Relaxed surfaces of La2As5Li9 (P63mc)

Miller indices refer to the conventional cell with roughly a = 4.4 Å, c = 37.5 Å. A slab's termination, or an adsorbate's site, needn't be the most stable one. Unless it was free, the lattice is the bulk crystal's, which may come from another functional.

A (0001) slab (10 As, 4 La and 18 Li atoms), relaxed in r2SCAN with the first 24 atoms held:
32
Lattice="4.3817 0 0 -2.1909 3.7947 0 0 0 51.6568" pbc="T T F"
As 2.191 1.265 12.508
Li 0 2.53 12.84
Li 0 0 13.722
Li 2.191 1.265 15.256
As 0 0 16.244
La 0 2.53 17.806
As 2.191 1.265 19.913
Li 0 0 20.2
Li 0 2.53 21.224
Li 2.191 1.265 22.561
As 0 2.53 23.792
Li 0 0 23.898
Li 2.191 1.265 25.078
Li 0 2.53 26.579
As 2.191 1.265 27.584
La 0 0 29.143
As 0 2.53 31.267
Li 2.191 1.265 31.599
Li 0 0 32.481
Li 0 2.53 34.015
As 0 0 35.003
La 2.191 1.265 36.565
As 0 2.53 38.672
Li 0 0 38.959
Li 2.191 1.265 7.948
As 0 2.53 8.803
La 0 0 10.364
Li 2.191 1.265 39.975
Li 0 2.53 41.263
Li 0 0 42.534
As 2.191 1.265 42.623
Li 0 2.53 43.753

A (11-20) slab (50 As, 20 La and 90 Li atoms), relaxed in r2SCAN with the first 32 atoms held:
160
Lattice="7.5893 0 0 0 37.5177 0 0 0 24.4034" pbc="T T F"
La 2.53 0.012 12.202
As 5.06 2.12 12.202
Li 0 2.407 12.202
Li 2.53 3.431 12.202
Li 5.06 4.768 12.202
As 2.53 5.999 12.202
Li 0 6.105 12.202
Li 5.06 7.285 12.202
Li 2.53 8.786 12.202
As 5.06 9.79 12.202
La 0 11.349 12.202
As 2.53 13.474 12.202
Li 5.06 13.806 12.202
Li 0 14.687 12.202
Li 2.53 16.222 12.202
As 0 17.209 12.202
La 5.06 18.771 12.202
As 2.53 20.879 12.202
Li 0 21.165 12.202
Li 5.06 22.19 12.202
Li 2.53 23.526 12.202
As 5.06 24.758 12.202
Li 0 24.864 12.202
Li 2.53 26.044 12.202
Li 5.06 27.545 12.202
As 2.53 28.549 12.202
La 0 30.108 12.202
As 5.06 32.232 12.202
Li 2.53 32.565 12.202
Li 0 33.446 12.202
Li 5.06 34.98 12.202
As 0 35.968 12.202
Li 6.327 0.529 6.694
Li 3.779 11.841 6.704
Li 1.262 19.288 6.694
Li 3.81 30.6 6.704
As 0.004 17.377 7.732
As 7.585 36.136 7.732
Li 2.495 3.56 7.825
Li 0.268 6.239 7.815
As 5.052 9.941 7.751
As 2.256 13.469 7.808
Li 7.511 14.851 7.808
Li 5.094 22.318 7.825
Li 7.321 24.998 7.815
As 2.537 28.7 7.751
As 5.333 32.227 7.808
Li 0.078 33.61 7.808
As 4.795 2.096 7.852
Li 4.848 4.688 7.917
As 2.674 6.075 7.937
Li 4.936 7.415 7.942
As 2.795 20.854 7.852
Li 2.741 23.446 7.917
As 4.915 24.834 7.937
Li 2.653 26.174 7.942
Li 2.274 16.131 7.953
Li 5.315 34.89 7.953
La 2.493 0.14 8.056
Li 2.706 8.699 8.066
La 7.549 11.492 8.062
La 5.096 18.899 8.056
Li 4.883 27.458 8.066
La 0.04 30.251 8.062
Li 4.132 14.642 9.318
Li 3.457 33.401 9.318
Li 6.531 3.371 9.584
Li 1.059 22.13 9.584
As 6.387 6.004 9.892
As 1.202 24.763 9.892
La 6.287 0.096 10.004
As 1.288 2.101 10.02
Li 1.363 4.788 10.022
Li 6.301 8.824 9.976
As 1.239 9.773 9.979
La 3.771 11.454 10.031
As 6.376 13.463 10.007
Li 6.401 16.283 10.019
As 3.826 17.143 9.955
La 1.302 18.855 10.004
As 6.301 20.86 10.02
Li 6.227 23.547 10.022
Li 1.288 27.583 9.976
As 6.35 28.532 9.979
La 3.819 30.213 10.031
As 1.213 32.222 10.007
Li 1.189 35.042 10.019
As 3.763 35.901 9.955
Li 3.811 2.557 10.059
Li 3.854 6.099 10.079
Li 1.333 7.262 10.058
Li 1.339 13.966 10.054
Li 3.778 21.316 10.059
Li 3.736 24.857 10.079
Li 6.256 26.021 10.058
Li 6.25 32.725 10.054
Li 3.811 2.557 14.345
Li 3.854 6.099 14.324
Li 1.333 7.262 14.346
Li 1.339 13.966 14.35
Li 3.778 21.316 14.345
Li 3.736 24.857 14.324
Li 6.256 26.021 14.346
Li 6.25 32.725 14.35
La 6.287 0.096 14.399
As 1.288 2.101 14.384
Li 1.363 4.788 14.381
Li 6.301 8.824 14.428
As 1.239 9.773 14.424
La 3.771 11.454 14.372
As 6.376 13.463 14.396
Li 6.401 16.283 14.385
As 3.826 17.143 14.449
La 1.302 18.855 14.399
As 6.301 20.86 14.384
Li 6.227 23.547 14.381
Li 1.288 27.583 14.428
As 6.35 28.532 14.424
La 3.819 30.213 14.372
As 1.213 32.222 14.396
Li 1.189 35.042 14.385
As 3.763 35.901 14.449
As 6.387 6.004 14.511
As 1.202 24.763 14.511
Li 6.531 3.371 14.819
Li 1.059 22.13 14.819
Li 4.132 14.642 15.085
Li 3.457 33.401 15.085
La 2.493 0.14 16.348
Li 2.706 8.699 16.337
La 7.549 11.492 16.342
La 5.096 18.899 16.348
Li 4.883 27.458 16.337
La 0.04 30.251 16.342
Li 4.848 4.688 16.486
As 2.674 6.075 16.467
Li 4.936 7.415 16.462
Li 2.274 16.131 16.45
Li 2.741 23.446 16.486
As 4.915 24.834 16.467
Li 2.653 26.174 16.462
Li 5.315 34.89 16.45
As 4.795 2.096 16.552
Li 2.495 3.56 16.578
Li 0.268 6.239 16.589
As 2.256 13.469 16.596
Li 7.511 14.851 16.596
As 2.795 20.854 16.552
Li 5.094 22.318 16.578
Li 7.321 24.998 16.589
As 5.333 32.227 16.596
Li 0.078 33.61 16.596
As 5.052 9.941 16.652
As 0.004 17.377 16.671
As 2.537 28.7 16.652
As 7.585 36.136 16.671
Li 6.327 0.529 17.71
Li 3.779 11.841 17.699
Li 1.262 19.288 17.71
Li 3.81 30.6 17.699

A (0001) slab (10 As, 4 La and 18 Li atoms), relaxed in r2SCAN with the first 25 atoms held:
32
Lattice="4.3817 0 0 -2.1909 3.7947 0 0 0 51.6235" pbc="T T F"
As 0 2.53 12.478
Li 0 0 12.764
Li 2.191 1.265 13.788
Li 0 2.53 15.125
As 2.191 1.265 16.356
Li 0 0 16.462
Li 0 2.53 17.642
Li 2.191 1.265 19.143
As 0 2.53 20.148
La 0 0 21.707
As 2.191 1.265 23.831
Li 0 2.53 24.163
Li 0 0 25.045
Li 2.191 1.265 26.579
As 0 0 27.567
La 0 2.53 29.129
As 2.191 1.265 31.236
Li 0 0 31.523
Li 0 2.53 32.547
Li 2.191 1.265 33.884
As 0 2.53 35.115
Li 0 0 35.221
Li 2.191 1.265 36.401
Li 0 2.53 37.902
As 2.191 1.265 38.907
Li 0 2.53 7.937
As 0 0 8.79
La 2.191 1.265 10.344
La 0 0 40.449
As 0 2.53 42.674
Li 2.191 1.265 42.762
Li 0 0 43.753

A (10-11) slab (30 As, 12 La and 54 Li atoms), relaxed in r2SCAN with the first 53 atoms held:
96
Lattice="4.3817 0 0 2.1909 37.7092 0 0 0 30.2581" pbc="T T F"
La 2.191 10.91 12.123
As 4.382 24.377 12.214
La 2.191 37.212 12.241
Li 2.191 14.231 12.459
Li 4.382 27.15 12.494
Li 4.382 2.905 12.585
As 2.191 16.74 12.713
As 4.382 5.459 12.843
As 4.382 31.814 12.966
Li 4.382 8.232 13.124
Li 2.191 20.676 13.111
Li 4.382 34.548 13.243
Li 2.191 24.356 13.483
As 4.382 12.896 13.595
As 2.191 1.473 13.711
Li 4.382 15.63 13.872
Li 2.191 4.107 13.978
La 2.191 29.574 14.011
Li 2.191 6.611 14.231
As 4.382 20.264 14.341
Li 2.191 32.895 14.347
As 2.191 9.104 14.483
Li 4.382 22.898 14.607
As 2.191 35.404 14.601
Li 2.191 13.1 14.887
Li 4.382 25.402 14.86
Li 4.382 1.631 14.999
As 4.382 27.895 15.112
Li 4.382 5.31 15.371
La 2.191 18.04 15.387
Li 4.382 31.891 15.517
Li 2.191 21.441 15.731
La 4.382 10.528 15.899
As 2.191 23.996 15.989
La 4.382 36.831 16.016
Li 4.382 13.849 16.234
Li 2.191 26.768 16.27
Li 2.191 2.523 16.36
As 4.382 16.358 16.488
As 2.191 5.077 16.619
As 2.191 31.432 16.742
Li 2.191 7.85 16.899
Li 4.382 20.294 16.886
Li 2.191 34.166 17.018
Li 4.382 23.974 17.259
As 2.191 12.514 17.371
As 4.382 1.091 17.487
Li 2.191 15.248 17.647
Li 4.382 3.725 17.753
La 4.382 29.192 17.786
Li 4.382 6.229 18.006
As 2.191 19.882 18.116
Li 4.382 32.513 18.122
Li 4.382 5.942 7.923
Li 4.382 32.721 8.064
Li 2.191 3.188 9.229
As 2.191 5.811 9.165
As 2.191 32.149 9.253
Li 4.382 21.082 9.42
Li 2.191 0.342 9.652
Li 2.191 8.493 9.659
Li 2.191 34.851 9.726
As 4.382 1.828 10.122
Li 4.382 4.437 10.275
La 4.382 30.092 10.367
Li 4.382 6.994 10.523
As 2.191 20.595 10.613
Li 4.382 33.288 10.607
As 4.382 9.539 10.729
As 4.382 35.721 10.814
Li 2.191 23.165 11.063
Li 2.191 25.844 11.238
As 2.191 28.331 11.305
Li 2.191 5.622 11.629
La 4.382 18.485 11.754
Li 2.191 32.422 11.782
Li 4.382 21.808 12.015
As 4.382 8.745 18.323
Li 2.191 22.548 18.356
Li 4.382 12.853 18.647
Li 2.191 25.081 18.587
As 4.382 35.09 18.567
Li 2.191 1.706 18.788
As 2.191 27.592 18.895
La 4.382 17.609 19.137
Li 4.382 21.184 19.42
La 2.191 36.63 19.53
La 2.191 10.312 19.566
As 4.382 23.686 19.718
Li 4.382 26.391 19.747
Li 2.191 13.534 19.973
As 2.191 16.001 20.279
Li 2.191 23.671 20.933
As 4.382 12.135 21.079
Li 4.382 14.865 21.158
Li 2.191 12.427 22.348

A (10-12) slab (30 As, 12 La and 54 Li atoms), relaxed in r2SCAN with the first 39 atoms held:
96
Lattice="4.3817 0 0 0 38.2777 0 0 0 28.7905" pbc="T T F"
Li 2.191 14.144 12.018
Li 2.191 3.727 12.492
Li 0 22.866 12.492
La 0 35.782 12.524
As 2.191 30.339 12.713
Li 0 11.526 12.779
As 2.191 18.709 12.942
Li 0 0.855 13.202
Li 2.191 33.032 13.258
La 2.191 8.867 13.532
Li 2.191 21.304 13.467
La 0 28.006 13.532
As 0 3.372 13.711
La 0 16.392 13.764
Li 2.191 23.771 13.966
Li 2.191 12.139 14.194
Li 0 31.277 14.194
As 2.191 37.597 14.181
Li 0 6.103 14.263
Li 0 19.743 14.441
As 2.191 26.227 14.462
Li 2.191 1.914 14.706
As 2.191 14.611 14.694
As 0 33.749 14.694
As 0 22.26 14.95
Li 2.191 4.381 15.205
As 0 10.698 15.193
Li 2.191 30.163 15.259
Li 2.191 18.488 15.478
Li 0 24.991 15.503
Li 0 37.627 15.478
As 2.191 6.837 15.702
Li 0 13.392 15.738
Li 0 2.974 16.211
Li 2.191 22.113 16.211
La 2.191 35.03 16.243
As 0 29.586 16.433
Li 2.191 10.773 16.498
As 0 17.957 16.661
Li 2.191 31.739 7.913
Li 2.191 20.053 8.128
Li 0 4.271 8.83
As 0 31.056 9.045
As 0 19.443 9.268
Li 0 33.692 9.793
Li 0 21.939 9.928
La 2.191 28.897 9.948
Li 2.191 1.409 9.962
As 2.191 4.059 10.063
Li 2.191 36.892 10.074
La 2.191 17.212 10.16
Li 0 24.58 10.38
Li 2.191 32.046 10.508
Li 0 12.638 10.551
As 0 0.005 10.672
As 0 27.063 10.714
Li 2.191 20.489 10.765
Li 2.191 6.68 10.858
Li 0 2.579 11.029
As 0 15.444 10.958
As 2.191 34.441 10.973
As 2.191 23.047 11.128
Li 0 5.082 11.478
Li 0 31.058 11.59
As 2.191 11.594 11.692
Li 0 19.215 11.781
Li 2.191 25.782 11.759
As 0 7.527 12.089
Li 2.191 0.124 16.731
Li 0 32.237 16.931
La 0 8.221 17.089
Li 0 20.573 17.167
La 2.191 27.156 17.219
La 2.191 15.616 17.417
Li 0 11.509 17.642
Li 0 23.055 17.62
As 2.191 2.563 17.686
Li 2.191 30.561 17.844
Li 2.191 5.398 17.937
As 0 36.851 18.031
Li 2.191 19.108 18.102
Li 0 1.163 18.227
As 0 25.491 18.198
As 0 13.832 18.508
As 2.191 21.556 18.629
As 2.191 33.043 18.581
Li 0 3.726 18.926
Li 2.191 24.219 18.939
As 2.191 10.054 18.983
Li 2.191 12.752 19.124
Li 2.191 37.53 19.226
As 0 6.229 19.517
La 0 34.462 19.735
Li 0 21.442 19.837
Li 0 11.011 20.056
La 2.191 7.679 20.623
